Relaxed structures: Hg2GeTe4

Shear strain was applied to Hg2GeTe4 between [001] and [100]. The strain is the decrease of the right angle between them, in hundredths of a radian. Indices refer to the conventional cell of the ordered crystal (I-4). Only the atoms relaxed in the strained cells.

Hg2GeTe4 (I-4), relaxed in vdW-DF3-opt1 (Quantum ESPRESSO):
{"group": "I-4", "cell": {"a": 6.135, "c": 12.018}, "sites": [["Ge", "2b", 0, 0, 0.5], ["Hg", "2a", 0, 0, 0], ["Hg", "2d", 0, 0.5, 0.75], ["Te", "8g", 0.1935, 0.2718, 0.3618]]}

Hg2GeTe4 (I-4), relaxed in r2SCAN+SOC (our DFT code):
{"group": "I-4", "cell": {"a": 6.164, "c": 12.325}, "sites": [["Ge", "2b", 0, 0, 0.5], ["Hg", "2a", 0, 0, 0], ["Hg", "2d", 0, 0.5, 0.75], ["Te", "8g", 0.2031, 0.2623, 0.3672]]}

Hg2GeTe4 (I-4), relaxed in rev-vdW-DF2 (CP2K):
{"group": "I-4", "cell": {"a": 6.239, "c": 12.236}, "sites": [["Ge", "2b", 0, 0, 0.5], ["Hg", "2a", 0, 0, 0], ["Hg", "2d", 0, 0.5, 0.75], ["Te", "8g", 0.1941, 0.2702, 0.3628]]}

Hg2GeTe4 (I-4), +1.12% shear strain between [001] and [100], relaxed in HSE06 (our DFT code):
7
Lattice="6.1555 -3.0466 3.0807 6.1905 3.1147 -3.0807 -6.1555 3.0466 3.0807" pbc="T T T"
Te 7.804 1.642 -1.24
Hg 3.104 3.099 -0.011
Te -1.627 1.835 1.479
Te 4.554 1.277 1.614
Ge 0.017 3.076 3.08
Te 1.65 1.473 4.329
Hg 0 0.006 6.153

Hg2GeTe4 (I-4), +1.12% shear strain between [001] and [100], relaxed in PBEsol (our DFT code):
7
Lattice="5.9909 -3.01 3.0437 6.0249 3.0773 -3.0437 -5.9909 3.01 3.0437" pbc="T T T"
Te 7.657 1.682 -1.19
Hg 3.021 3.063 -0.011
Te -1.644 1.845 1.402
Te 4.37 1.227 1.652
Ge 0.017 3.04 3.043
Te 1.667 1.398 4.244
Hg 0 0.003 6.078

Hg2GeTe4 (I-4), +1.12% shear strain between [001] and [100], relaxed in r2SCAN (our DFT code):
7
Lattice="6.1424 -3.0549 3.089 6.1773 3.1232 -3.089 -6.1424 3.0549 3.089" pbc="T T T"
Te 7.795 1.653 -1.238
Hg 3.097 3.108 -0.011
Te -1.63 1.844 1.478
Te 4.536 1.274 1.624
Ge 0.017 3.085 3.089
Te 1.654 1.472 4.336
Hg 0 0.005 6.168

Hg2GeTe4 (I-4), +1.12% shear strain between [001] and [100], relaxed in vdW-DF3-opt1 (Quantum ESPRESSO):
7
Lattice="5.9924 -3.0338 3.0678 6.0265 3.1017 -3.0678 -5.9924 3.0338 3.0678" pbc="T T T"
Te 7.669 1.704 -1.182
Hg 3.021 3.088 -0.01
Te -1.653 1.876 1.406
Te 4.359 1.218 1.673
Ge 0.017 3.065 3.067
Te 1.678 1.403 4.261
Hg 0.001 0.001 6.124

Hg2GeTe4 (I-4), +2.25% shear strain between [001] and [100], relaxed in HSE06 (our DFT code):
7
Lattice="6.1378 -3.0122 3.0807 6.2082 3.1491 -3.0807 -6.1378 3.0122 3.0807" pbc="T T T"
Te 7.803 1.676 -1.236
Hg 3.121 3.117 -0.023
Te -1.622 1.833 1.485
Te 4.568 1.312 1.62
Ge 0.034 3.071 3.08
Te 1.667 1.472 4.332
Hg 0.001 0.012 6.145

Hg2GeTe4 (I-4), +2.25% shear strain between [001] and [100], relaxed in PBEsol (our DFT code):
7
Lattice="5.9737 -2.9761 3.0437 6.0421 3.1113 -3.0437 -5.9737 2.9761 3.0437" pbc="T T T"
Te 7.657 1.717 -1.185
Hg 3.037 3.083 -0.023
Te -1.637 1.842 1.408
Te 4.382 1.26 1.658
Ge 0.034 3.036 3.043
Te 1.684 1.399 4.249
Hg 0.001 0.006 6.069

Hg2GeTe4 (I-4), +2.25% shear strain between [001] and [100], relaxed in r2SCAN (our DFT code):
7
Lattice="6.1247 -3.0204 3.089 6.1949 3.1577 -3.089 -6.1247 3.0204 3.089" pbc="T T T"
Te 7.795 1.687 -1.234
Hg 3.114 3.126 -0.023
Te -1.624 1.842 1.484
Te 4.548 1.308 1.631
Ge 0.034 3.082 3.089
Te 1.671 1.473 4.339
Hg 0.001 0.011 6.159

Hg2GeTe4 (I-4), +2.25% shear strain between [001] and [100], relaxed in vdW-DF3-opt1 (Quantum ESPRESSO):
7
Lattice="5.9752 -2.9996 3.0678 6.0437 3.1359 -3.0678 -5.9752 2.9996 3.0678" pbc="T T T"
Te 7.669 1.741 -1.176
Hg 3.037 3.109 -0.021
Te -1.645 1.871 1.412
Te 4.37 1.25 1.679
Ge 0.033 3.062 3.067
Te 1.695 1.406 4.266
Hg 0.002 0.003 6.112

Hg2GeTe4 (I-4), +3.38% shear strain between [001] and [100], relaxed in HSE06 (our DFT code):
7
Lattice="6.1202 -2.9779 3.0807 6.2259 3.1834 -3.0807 -6.1202 2.9779 3.0807" pbc="T T T"
Te 7.802 1.709 -1.232
Hg 3.138 3.135 -0.035
Te -1.616 1.831 1.491
Te 4.581 1.347 1.626
Ge 0.051 3.067 3.081
Te 1.685 1.472 4.336
Hg 0.003 0.018 6.137

Hg2GeTe4 (I-4), +3.38% shear strain between [001] and [100], relaxed in PBEsol (our DFT code):
7
Lattice="5.9565 -2.9421 3.0437 6.0593 3.1452 -3.0437 -5.9565 2.9421 3.0437" pbc="T T T"
Te 7.654 1.753 -1.178
Hg 3.053 3.104 -0.032
Te -1.63 1.837 1.412
Te 4.393 1.293 1.663
Ge 0.049 3.032 3.043
Te 1.702 1.402 4.254
Hg 0.003 0.008 6.056

Hg2GeTe4 (I-4), +3.38% shear strain between [001] and [100], relaxed in r2SCAN (our DFT code):
7
Lattice="6.1071 -2.986 3.089 6.2126 3.1921 -3.089 -6.1071 2.986 3.089" pbc="T T T"
Te 7.794 1.721 -1.228
Hg 3.131 3.146 -0.035
Te -1.618 1.838 1.49
Te 4.561 1.343 1.636
Ge 0.051 3.077 3.089
Te 1.689 1.473 4.344
Hg 0.003 0.015 6.15

Hg2GeTe4 (I-4), +3.38% shear strain between [001] and [100], relaxed in vdW-DF3-opt1 (Quantum ESPRESSO):
7
Lattice="5.958 -2.9654 3.0678 6.0609 3.1701 -3.0678 -5.958 2.9654 3.0678" pbc="T T T"
Te 7.668 1.777 -1.169
Hg 3.053 3.13 -0.031
Te -1.637 1.866 1.417
Te 4.38 1.283 1.685
Ge 0.049 3.059 3.067
Te 1.712 1.409 4.27
Hg 0.004 0.004 6.1

Hg2GeTe4 (I-4), +3.38% shear strain between [001] and [100], relaxed in r2SCAN+SOC (our DFT code):
7
Lattice="6.1093 -2.9795 3.0823 6.2148 3.1852 -3.0823 -6.1093 2.9795 3.0823" pbc="T T T"
Te 7.798 1.722 -1.238
Hg 3.132 3.139 -0.034
Te -1.621 1.821 1.483
Te 4.563 1.351 1.635
Ge 0.051 3.07 3.081
Te 1.69 1.468 4.347
Hg 0.003 0.015 6.137

Hg2GeTe4 (I-4), +3.38% shear strain between [001] and [100], relaxed in rev-vdW-DF2 (CP2K):
7
Lattice="6.0656 -3.0152 3.1193 6.1704 3.2234 -3.1193 -6.0656 3.0152 3.1193" pbc="T T T"
Te 7.794 1.8 -1.193
Hg 3.11 3.182 -0.027
Te -1.655 1.892 1.45
Te 4.471 1.305 1.704
Ge 0.05 3.111 3.116
Te 1.73 1.444 4.346
Hg 0.004 0.003 6.201
